Relaxed structures: I4/mmm Ba2ZrO4(001) on I-42d CdSnAs2(100)

4 cells of Ba2ZrO4(001) on 1 of CdSnAs2(100), with [1-10] along [010]; the film is strained by +3.5% and +1.4% in the plane and −1.3% along its normal. The learned potential PET-MAD placed the film on the substrate, for up to three pairs of terminations. DFT then relaxed up to 6 Å on each side of the interface, with the rest of the substrate held and the rest of the film rigid, and the same atoms of each slab alone.

The interface (32 As, 24 Ba, 16 Cd, 48 O, 16 Sn and 12 Zr atoms), relaxed in r2SCAN+rVV10:
148
Lattice="6.1211 0 0 0 11.989 0 0 0 57.6" pbc="T T F"
As 5.055 0.548 7.249
As 0.711 10.831 7.371
Sn 2.974 11.752 8.834
Sn 5.608 8.914 8.874
Cd 5.687 2.386 9.017
Cd 3.647 6.797 9.232
As 4.612 4.514 10.247
As 1.674 1.538 10.296
As 1.381 7.628 10.259
As 4.464 10.509 10.595
Sn 0.055 5.991 11.828
Cd 0.074 0.067 11.855
Sn 3.084 3.046 11.862
Cd 2.955 8.915 11.954
As 4.563 1.499 13.399
As 1.53 4.496 13.372
As 4.618 7.493 13.399
As 1.53 10.49 13.427
Sn 3.061 0 14.929
Cd 0 2.997 14.929
Cd 3.061 5.995 14.929
Sn 0 8.992 14.929
As 4.591 10.49 16.432
As 1.558 1.499 16.46
As 4.591 4.496 16.487
As 1.503 7.493 16.46
Cd 0 0 17.99
Sn 3.061 2.997 17.99
Sn 0 5.995 17.99
Cd 3.061 8.992 17.99
As 4.563 1.499 19.52
As 1.53 4.496 19.493
As 4.618 7.493 19.52
As 1.53 10.49 19.548
Sn 3.061 0 21.05
Cd 0 2.997 21.05
Cd 3.061 5.995 21.05
Sn 0 8.992 21.05
As 1.558 1.499 22.581
As 4.591 4.496 22.608
As 1.503 7.493 22.581
As 4.591 10.49 22.553
Cd 0 0 24.111
Sn 3.061 2.997 24.111
Sn 0 5.995 24.111
Cd 3.061 8.992 24.111
As 4.563 1.499 25.641
As 1.53 4.496 25.614
As 4.618 7.493 25.641
As 1.53 10.49 25.669
Cd 0.047 2.952 27.145
Cd 2.937 6.14 27.153
Sn 0.02 9.04 27.181
Sn 3.05 11.914 27.217
As 4.527 4.505 28.538
As 1.416 1.297 28.734
As 1.334 7.498 28.766
As 4.68 10.545 28.882
Cd 3.522 8.38 29.832
Sn 3.434 2.53 29.867
Sn 0.403 5.354 30.093
Cd 5.393 0.654 30.606
As 4.361 6.301 31.417
As 1.399 2.8 31.519
O 5.082 0.116 32.994
Ba 1.878 0.013 33.094
Ba 4.692 3.44 33.133
O 1.814 3.76 33.09
Ba 5.005 9.369 33.134
Ba 1.68 6.511 33.206
O 5.029 6.65 33.185
O 1.589 9.332 33.22
O 3.319 1.873 34.936
Zr 4.909 0.379 35.066
O 0.266 1.925 35.063
O 3.358 4.888 35.138
O 3.386 10.851 35.102
Zr 1.769 3.379 35.165
O 3.32 7.863 35.227
Zr 1.817 9.359 35.24
O 0.258 4.896 35.252
Zr 4.851 6.393 35.302
O 0.316 10.911 35.294
O 0.263 7.887 35.393
Ba 1.873 0.389 37.072
Ba 4.814 3.329 37.08
Ba 1.843 6.372 37.128
Ba 4.828 9.464 37.112
O 4.773 0.484 37.183
O 1.907 3.32 37.217
O 4.732 6.323 37.324
O 1.951 9.463 37.334
O 1.806 0.42 39.698
O 4.866 3.417 39.698
O 1.806 6.414 39.698
O 4.866 9.412 39.698
Ba 4.865 0.424 39.855
Ba 1.804 3.421 39.855
Ba 4.865 6.419 39.855
Ba 1.804 9.416 39.855
Zr 1.804 0.423 41.796
O 0.272 1.919 41.795
O 3.334 1.922 41.796
Zr 4.865 3.42 41.796
O 0.273 4.92 41.796
O 3.332 4.916 41.795
Zr 1.804 6.417 41.796
O 0.272 7.913 41.795
O 3.334 7.917 41.796
Zr 4.865 9.415 41.796
O 0.273 10.914 41.796
O 3.332 10.91 41.795
Ba 4.866 0.424 43.736
Ba 1.805 3.421 43.736
Ba 4.866 6.418 43.736
Ba 1.805 9.416 43.736
O 1.805 0.422 43.895
O 4.866 3.42 43.895
O 1.805 6.417 43.895
O 4.866 9.414 43.895
O 4.858 0.423 46.301
O 1.797 3.421 46.301
O 4.858 6.418 46.301
O 1.797 9.415 46.301
Ba 1.805 0.425 46.466
Ba 4.866 3.423 46.466
Ba 1.805 6.42 46.466
Ba 4.866 9.417 46.466
Zr 4.868 0.425 48.437
O 0.272 1.92 48.433
O 3.33 1.921 48.43
Zr 1.808 3.422 48.437
O 0.27 4.918 48.43
O 3.332 4.918 48.433
Zr 4.868 6.419 48.437
O 0.272 7.915 48.433
O 3.33 7.915 48.43
Zr 1.808 9.417 48.437
O 0.27 10.913 48.43
O 3.332 10.912 48.433
Ba 1.817 0.427 50.324
Ba 4.878 3.425 50.324
Ba 1.817 6.422 50.324
Ba 4.878 9.419 50.324
O 4.849 0.418 50.475
O 1.788 3.416 50.475
O 4.849 6.413 50.475
O 1.788 9.41 50.475

The strained slab of I4/mmm Ba2ZrO4(001) alone (24 Ba, 48 O and 12 Zr atoms), relaxed in r2SCAN+rVV10:
84
Lattice="6.1211 0 0 0 11.989 0 0 0 30.72" pbc="T T F"
O 5.214 1.157 6.693
O 1.611 3.77 6.695
O 5.214 7.147 6.694
O 1.61 9.76 6.694
Ba 1.751 1.06 6.813
Ba 5.074 3.876 6.814
Ba 1.752 7.051 6.814
Ba 5.075 9.866 6.814
O 3.412 5.461 8.536
O 3.412 11.456 8.533
Zr 4.936 0.96 8.716
O 3.413 2.464 8.669
Zr 1.889 3.97 8.718
Zr 4.937 6.955 8.718
O 3.414 8.459 8.669
Zr 1.89 9.964 8.716
O 0.352 5.46 8.757
O 0.352 11.455 8.752
O 0.352 2.463 8.911
O 0.351 8.458 8.912
Ba 1.936 0.948 10.674
Ba 4.889 3.982 10.675
Ba 1.938 6.943 10.675
Ba 4.89 9.978 10.675
O 4.781 0.881 10.822
O 2.046 4.041 10.823
O 4.778 6.876 10.824
O 2.044 10.037 10.822
O 1.885 0.963 13.25
O 4.945 3.96 13.25
O 1.885 6.957 13.25
O 4.945 9.954 13.25
Ba 4.944 0.967 13.408
Ba 1.883 3.964 13.408
Ba 4.944 6.961 13.408
Ba 1.883 9.959 13.408
Zr 1.883 0.966 15.349
O 0.351 2.461 15.348
O 3.413 2.465 15.348
Zr 4.944 3.963 15.349
O 0.352 5.462 15.348
O 3.411 5.459 15.348
Zr 1.883 6.96 15.349
O 0.351 8.456 15.348
O 3.413 8.459 15.348
Zr 4.944 9.957 15.349
O 0.352 11.457 15.348
O 3.411 11.453 15.348
Ba 4.945 0.967 17.288
Ba 1.884 3.964 17.288
Ba 4.945 6.961 17.288
Ba 1.884 9.958 17.288
O 1.884 0.965 17.447
O 4.945 3.962 17.447
O 1.884 6.96 17.447
O 4.945 9.957 17.447
O 4.936 0.966 19.854
O 1.876 3.963 19.854
O 4.936 6.961 19.854
O 1.876 9.958 19.854
Ba 1.884 0.968 20.019
Ba 4.944 3.965 20.019
Ba 1.884 6.963 20.019
Ba 4.944 9.96 20.019
Zr 4.947 0.968 21.989
O 0.351 2.463 21.985
O 3.409 2.464 21.983
Zr 1.887 3.965 21.989
O 0.349 5.461 21.983
O 3.411 5.46 21.985
Zr 4.947 6.962 21.989
O 0.351 8.458 21.985
O 3.409 8.458 21.983
Zr 1.887 9.959 21.989
O 0.349 11.455 21.983
O 3.411 11.455 21.985
Ba 1.896 0.97 23.876
Ba 4.957 3.968 23.876
Ba 1.896 6.965 23.876
Ba 4.957 9.962 23.876
O 4.928 0.961 24.028
O 1.867 3.958 24.028
O 4.928 6.956 24.028
O 1.867 9.953 24.028
